Relaxed surfaces of Si4Zr2SeSbTi (Amm2)

Miller indices refer to the conventional cell with roughly a = 3.6 Å, b = 3.6 Å, c = 47.9 Å. A slab's termination, or an adsorbate's site, needn't be the most stable one. Unless it was free, the lattice is the bulk crystal's, which may come from another functional.

A (001) slab (2 Sb, 2 Se, 8 Si, 2 Ti and 4 Zr atoms), relaxed in r2SCAN with the first 10 atoms held:
18
Lattice="3.6316 0 0 0 3.6349 0 0 0 36.9039" pbc="T T F"
Zr 0 0 12.806
Sb 1.816 1.817 14.171
Sb 0 0 16.028
Zr 1.816 1.817 17.405
Si 1.816 0 19.506
Si 0 1.817 19.509
Ti 0 0 21.524
Si 1.816 1.817 22.067
Si 1.816 0 23.648
Ti 0 1.817 24.24
Se 0 0 7.426
Zr 1.816 1.817 8.52
Si 1.816 0 10.69
Si 0 1.817 10.691
Si 0 0 26.221
Si 1.816 1.817 26.225
Zr 1.816 0 28.361
Se 0 1.817 29.486
